Relaxed structures from a DFT study of AlCl4 adsorbed on Al-terminated γ-TiAl(110)

They can include metastable forms and reference structures, such as a clean host or a free molecule. Learned potentials proposed many of the starting structures, and made any amorphous part.

A slab (Al49Cl4Ti36), relaxed in rev-vdW-DF2 with the first 48 atoms held:
89
Lattice="12.1905 0 0 -4.0635 11.2331 0 0 0 27.5" pbc="T T F"
Al 0 1.404 6
Al 4.064 1.404 6
Al 8.127 1.404 6
Al 0 4.212 6
Al 4.064 4.212 6
Al 8.127 4.212 6
Al 0 7.021 6
Al 4.064 7.021 6
Al 8.127 7.021 6
Al 0 9.829 6
Al 4.064 9.829 6
Al 8.127 9.829 6
Ti 2.032 0 7.404
Ti 6.095 0 7.404
Ti 10.159 0 7.404
Ti 2.032 2.808 7.404
Ti 6.095 2.808 7.404
Ti 10.159 2.808 7.404
Ti -2.032 5.617 7.404
Ti 2.032 5.617 7.404
Ti 6.095 5.617 7.404
Ti -2.032 8.425 7.404
Ti 2.032 8.425 7.404
Ti 6.095 8.425 7.404
Al 0 1.404 8.808
Al 4.064 1.404 8.808
Al 8.127 1.404 8.808
Al 0 4.212 8.808
Al 4.064 4.212 8.808
Al 8.127 4.212 8.808
Al 0 7.021 8.808
Al 4.064 7.021 8.808
Al 8.127 7.021 8.808
Al 0 9.829 8.808
Al 4.064 9.829 8.808
Al 8.127 9.829 8.808
Ti 2.032 0 10.212
Ti 6.095 0 10.212
Ti 10.159 0 10.212
Ti 2.032 2.808 10.212
Ti 6.095 2.808 10.212
Ti 10.159 2.808 10.212
Ti -2.032 5.617 10.212
Ti 2.032 5.617 10.212
Ti 6.095 5.617 10.212
Ti -2.032 8.425 10.212
Ti 2.032 8.425 10.212
Ti 6.095 8.425 10.212
Al 0.013 1.395 11.646
Al 4.051 1.394 11.645
Al 8.127 1.4 11.646
Al 0.001 4.212 11.619
Al 4.065 4.217 11.62
Al 8.125 4.2 11.634
Al -0.001 7.021 11.619
Al 4.066 7.033 11.634
Al 8.125 7.016 11.62
Al -0.013 9.838 11.646
Al 4.064 9.833 11.646
Al 8.139 9.839 11.645
Ti 2.035 2.813 13.023
Ti 2.04 5.622 13.021
Ti 6.096 5.616 13.029
Ti 10.151 5.612 13.021
Ti -2.035 8.42 13.023
Ti 6.077 0 13.075
Ti 10.177 0 13.075
Ti 6.068 2.801 13.059
Ti 10.184 2.799 13.059
Ti 2.007 8.435 13.059
Ti 6.123 8.431 13.059
Ti 2.032 0 13.18
Al 0.007 4.237 14.326
Al 4.061 4.245 14.333
Al -0.006 6.996 14.326
Al 8.13 6.988 14.333
Al 8.126 1.403 14.389
Al 8.126 4.198 14.352
Al 4.065 7.035 14.352
Al 4.065 9.83 14.389
Al -0.025 1.446 14.516
Al 4.093 1.444 14.515
Al 0.026 9.787 14.515
Al 8.098 9.789 14.515
Al 2.029 0 15.965
Cl 0.406 1.584 16.823
Cl 3.664 1.592 16.816
Cl -0.41 9.648 16.821
Cl 8.522 9.641 16.817

A slab (Al49Cl4Ti36), relaxed in rev-vdW-DF2 with the first 48 atoms held:
89
Lattice="12.1905 0 0 -4.0635 11.2331 0 0 0 27.5" pbc="T T F"
Al 0 1.404 6
Al 4.064 1.404 6
Al 8.127 1.404 6
Al 0 4.212 6
Al 4.064 4.212 6
Al 8.127 4.212 6
Al 0 7.021 6
Al 4.064 7.021 6
Al 8.127 7.021 6
Al 0 9.829 6
Al 4.064 9.829 6
Al 8.127 9.829 6
Ti 2.032 0 7.404
Ti 6.095 0 7.404
Ti 10.159 0 7.404
Ti 2.032 2.808 7.404
Ti 6.095 2.808 7.404
Ti 10.159 2.808 7.404
Ti -2.032 5.617 7.404
Ti 2.032 5.617 7.404
Ti 6.095 5.617 7.404
Ti -2.032 8.425 7.404
Ti 2.032 8.425 7.404
Ti 6.095 8.425 7.404
Al 0 1.404 8.808
Al 4.064 1.404 8.808
Al 8.127 1.404 8.808
Al 0 4.212 8.808
Al 4.064 4.212 8.808
Al 8.127 4.212 8.808
Al 0 7.021 8.808
Al 4.064 7.021 8.808
Al 8.127 7.021 8.808
Al 0 9.829 8.808
Al 4.064 9.829 8.808
Al 8.127 9.829 8.808
Ti 2.032 0 10.212
Ti 6.095 0 10.212
Ti 10.159 0 10.212
Ti 2.032 2.808 10.212
Ti 6.095 2.808 10.212
Ti 10.159 2.808 10.212
Ti -2.032 5.617 10.212
Ti 2.032 5.617 10.212
Ti 6.095 5.617 10.212
Ti -2.032 8.425 10.212
Ti 2.032 8.425 10.212
Ti 6.095 8.425 10.212
Al -0.002 1.392 11.634
Al 4.065 1.404 11.62
Al 8.129 1.409 11.62
Al -0.002 4.208 11.62
Al 4.062 4.213 11.62
Al 8.129 4.224 11.634
Al 0.013 7.031 11.646
Al 4.05 7.03 11.647
Al 8.127 7.025 11.647
Al 0.014 9.82 11.647
Al 4.051 9.819 11.646
Al 8.126 9.825 11.647
Ti 6.1 0.005 13.024
Ti 2.023 2.804 13.022
Ti 6.104 2.813 13.022
Ti 10.159 2.808 13.029
Ti 2.027 5.612 13.024
Ti -2.004 5.624 13.06
Ti 6.07 5.626 13.06
Ti -2.012 8.426 13.076
Ti 6.076 8.425 13.076
Ti -2.007 11.224 13.06
Ti 6.067 11.226 13.06
Ti 2.032 8.425 13.181
Al 4.07 1.429 14.327
Al 8.125 1.437 14.335
Al 0.001 4.18 14.335
Al 4.056 4.188 14.326
Al -0.002 1.389 14.352
Al 8.129 4.228 14.352
Al 8.129 7.022 14.389
Al 8.124 9.828 14.389
Al -0.03 6.981 14.518
Al 4.09 6.978 14.519
Al -0.026 9.872 14.519
Al 4.093 9.868 14.519
Al 2.031 8.425 15.97
Cl 0.395 6.834 16.82
Cl 3.657 6.837 16.825
Cl 0.405 10.012 16.825
Cl 3.667 10.014 16.821

A slab (Al49Cl4Ti36), relaxed in rev-vdW-DF2 with the first 48 atoms held:
89
Lattice="12.1905 0 0 -4.0635 11.2331 0 0 0 27.5" pbc="T T F"
Al 0 1.404 6
Al 4.064 1.404 6
Al 8.127 1.404 6
Al 0 4.212 6
Al 4.064 4.212 6
Al 8.127 4.212 6
Al 0 7.021 6
Al 4.064 7.021 6
Al 8.127 7.021 6
Al 0 9.829 6
Al 4.064 9.829 6
Al 8.127 9.829 6
Ti 2.032 0 7.404
Ti 6.095 0 7.404
Ti 10.159 0 7.404
Ti 2.032 2.808 7.404
Ti 6.095 2.808 7.404
Ti 10.159 2.808 7.404
Ti -2.032 5.617 7.404
Ti 2.032 5.617 7.404
Ti 6.095 5.617 7.404
Ti -2.032 8.425 7.404
Ti 2.032 8.425 7.404
Ti 6.095 8.425 7.404
Al 0 1.404 8.808
Al 4.064 1.404 8.808
Al 8.127 1.404 8.808
Al 0 4.212 8.808
Al 4.064 4.212 8.808
Al 8.127 4.212 8.808
Al 0 7.021 8.808
Al 4.064 7.021 8.808
Al 8.127 7.021 8.808
Al 0 9.829 8.808
Al 4.064 9.829 8.808
Al 8.127 9.829 8.808
Ti 2.032 0 10.212
Ti 6.095 0 10.212
Ti 10.159 0 10.212
Ti 2.032 2.808 10.212
Ti 6.095 2.808 10.212
Ti 10.159 2.808 10.212
Ti -2.032 5.617 10.212
Ti 2.032 5.617 10.212
Ti 6.095 5.617 10.212
Ti -2.032 8.425 10.212
Ti 2.032 8.425 10.212
Ti 6.095 8.425 10.212
Al 0 1.411 11.636
Al 4.068 1.417 11.642
Al 8.123 1.391 11.625
Al -0.006 4.213 11.638
Al 8.127 4.209 11.626
Al -0.007 7.02 11.637
Al 8.129 7.023 11.626
Al -0.001 9.829 11.637
Al 4.062 9.812 11.642
Al 8.13 9.838 11.625
Al 4.07 4.221 11.656
Al 4.068 7.012 11.656
Ti 2.042 0.022 13.041
Ti 10.135 2.802 13.029
Ti 10.116 5.617 13.032
Ti -2.046 8.433 13.03
Ti 2.024 11.222 13.047
Ti 6.093 11.221 13.033
Ti 2.02 2.831 13.071
Ti 6.135 2.816 13.062
Ti 1.995 5.617 13.092
Ti 6.165 5.617 13.081
Ti 2.01 8.405 13.072
Ti 6.137 8.412 13.06
Al 8.132 1.369 14.346
Al 8.139 9.859 14.344
Al -0.018 1.414 14.365
Al 4.075 1.421 14.372
Al -0.064 4.213 14.393
Al 4.095 4.225 14.385
Al -0.064 7.018 14.395
Al 4.091 7.011 14.384
Al -0.02 9.829 14.374
Al 4.071 9.806 14.365
Al 8.164 4.194 14.503
Al 8.168 7.04 14.502
Cl 8.258 3.892 16.994
Cl 8.258 7.338 16.994
Cl -0.826 5.616 17.363
Al 9.295 5.615 17.93
Cl 8.946 5.614 19.998

A slab (Al49Cl4Ti36), relaxed in rev-vdW-DF2 with the first 48 atoms held:
89
Lattice="12.1905 0 0 -4.0635 11.2331 0 0 0 27.5" pbc="T T F"
Al 0 1.404 6
Al 4.064 1.404 6
Al 8.127 1.404 6
Al 0 4.212 6
Al 4.064 4.212 6
Al 8.127 4.212 6
Al 0 7.021 6
Al 4.064 7.021 6
Al 8.127 7.021 6
Al 0 9.829 6
Al 4.064 9.829 6
Al 8.127 9.829 6
Ti 2.032 0 7.404
Ti 6.095 0 7.404
Ti 10.159 0 7.404
Ti 2.032 2.808 7.404
Ti 6.095 2.808 7.404
Ti 10.159 2.808 7.404
Ti -2.032 5.617 7.404
Ti 2.032 5.617 7.404
Ti 6.095 5.617 7.404
Ti -2.032 8.425 7.404
Ti 2.032 8.425 7.404
Ti 6.095 8.425 7.404
Al 0 1.404 8.808
Al 4.064 1.404 8.808
Al 8.127 1.404 8.808
Al 0 4.212 8.808
Al 4.064 4.212 8.808
Al 8.127 4.212 8.808
Al 0 7.021 8.808
Al 4.064 7.021 8.808
Al 8.127 7.021 8.808
Al 0 9.829 8.808
Al 4.064 9.829 8.808
Al 8.127 9.829 8.808
Ti 2.032 0 10.212
Ti 6.095 0 10.212
Ti 10.159 0 10.212
Ti 2.032 2.808 10.212
Ti 6.095 2.808 10.212
Ti 10.159 2.808 10.212
Ti -2.032 5.617 10.212
Ti 2.032 5.617 10.212
Ti 6.095 5.617 10.212
Ti -2.032 8.425 10.212
Ti 2.032 8.425 10.212
Ti 6.095 8.425 10.212
Al 4.068 1.402 11.628
Al 8.124 1.401 11.628
Al 4.071 4.214 11.638
Al 8.126 4.216 11.623
Al -0.002 7.003 11.645
Al 4.065 7.015 11.637
Al 8.13 7.036 11.624
Al 0 9.822 11.634
Al 4.062 9.821 11.628
Al 8.126 9.849 11.643
Al -0.006 1.415 11.66
Al -0.004 4.202 11.662
Ti 6.126 2.812 13.014
Ti 6.115 5.627 13.025
Ti -2.027 8.432 13.046
Ti 2.024 8.396 13.043
Ti 6.098 8.445 13.034
Ti 2.04 11.216 13.016
Ti 2.055 0.019 13.063
Ti 10.11 0.021 13.077
Ti 2.087 2.813 13.096
Ti 10.076 2.808 13.093
Ti 2.062 5.588 13.088
Ti 10.117 5.606 13.06
Al 8.117 7.057 14.342
Al -0.017 1.419 14.381
Al 4.123 1.393 14.363
Al -0.025 4.198 14.386
Al -0.012 6.998 14.372
Al 4.089 7.014 14.37
Al 0.02 9.822 14.368
Al 4.048 9.805 14.353
Al 8.123 9.856 14.365
Al 8.046 1.396 14.5
Al 4.164 4.201 14.452
Al 8.086 4.239 14.486
Cl 7.496 1.195 17.01
Cl 8.115 4.583 16.989
Cl 4.727 3.53 17.207
Al 6.75 3.089 17.865
Cl 6.914 3.051 19.956

A slab (Al49Cl4Ti36), relaxed in rev-vdW-DF2 with the first 48 atoms held:
89
Lattice="12.1905 0 0 -4.0635 11.2331 0 0 0 27.5" pbc="T T F"
Al 0 1.404 6
Al 4.064 1.404 6
Al 8.127 1.404 6
Al 0 4.212 6
Al 4.064 4.212 6
Al 8.127 4.212 6
Al 0 7.021 6
Al 4.064 7.021 6
Al 8.127 7.021 6
Al 0 9.829 6
Al 4.064 9.829 6
Al 8.127 9.829 6
Ti 2.032 0 7.404
Ti 6.095 0 7.404
Ti 10.159 0 7.404
Ti 2.032 2.808 7.404
Ti 6.095 2.808 7.404
Ti 10.159 2.808 7.404
Ti -2.032 5.617 7.404
Ti 2.032 5.617 7.404
Ti 6.095 5.617 7.404
Ti -2.032 8.425 7.404
Ti 2.032 8.425 7.404
Ti 6.095 8.425 7.404
Al 0 1.404 8.808
Al 4.064 1.404 8.808
Al 8.127 1.404 8.808
Al 0 4.212 8.808
Al 4.064 4.212 8.808
Al 8.127 4.212 8.808
Al 0 7.021 8.808
Al 4.064 7.021 8.808
Al 8.127 7.021 8.808
Al 0 9.829 8.808
Al 4.064 9.829 8.808
Al 8.127 9.829 8.808
Ti 2.032 0 10.212
Ti 6.095 0 10.212
Ti 10.159 0 10.212
Ti 2.032 2.808 10.212
Ti 6.095 2.808 10.212
Ti 10.159 2.808 10.212
Ti -2.032 5.617 10.212
Ti 2.032 5.617 10.212
Ti 6.095 5.617 10.212
Ti -2.032 8.425 10.212
Ti 2.032 8.425 10.212
Ti 6.095 8.425 10.212
Al 0.01 1.421 11.645
Al 4.055 1.391 11.63
Al 8.128 1.405 11.63
Al 4.064 4.209 11.629
Al 8.123 4.211 11.624
Al 4.067 7.024 11.623
Al 8.121 7.024 11.635
Al -0.007 9.807 11.647
Al 4.066 9.838 11.622
Al 8.13 9.833 11.637
Al 0.009 4.226 11.661
Al 0 7.011 11.664
Ti 10.172 0.025 13.036
Ti 6.078 2.79 13.007
Ti 6.074 5.622 13.007
Ti 6.09 8.438 13.022
Ti 2.024 11.213 13.034
Ti 2.08 2.825 13.082
Ti 10.146 2.832 13.06
Ti 2.118 5.617 13.099
Ti 10.094 5.625 13.097
Ti -2.08 8.399 13.095
Ti 2.077 8.406 13.063
Ti -2.037 11.224 13.055
Al 4.084 9.859 14.338
Al 0.007 1.428 14.371
Al 4.073 1.377 14.36
Al 8.107 1.407 14.355
Al 0.017 4.233 14.38
Al 8.066 4.194 14.352
Al 0.015 7.008 14.387
Al 0.005 9.799 14.369
Al 8.102 9.836 14.378
Al 4.151 4.208 14.484
Al 4.116 7.046 14.482
Al 8.014 7.004 14.485
Cl 4.942 4.057 17.022
Cl 4.11 7.403 16.989
Cl 7.573 6.581 17.129
Al 5.58 5.994 17.829
Cl 5.529 6 19.925
